Relaxed crystal structures

Cs2Ni2PdS4 (Fmmm), relaxed in r2SCAN+rVV10:
{"group": "Fmmm", "cell": {"a": 5.913, "b": 10.462, "c": 14.09}, "sites": [["Cs", "8i", 0, 0, 0.3364], ["Pd", "4a", 0, 0, 0], ["Ni", "8e", 0.25, 0.25, 0], ["S", "16m", 0, 0.1767, 0.1029]]}
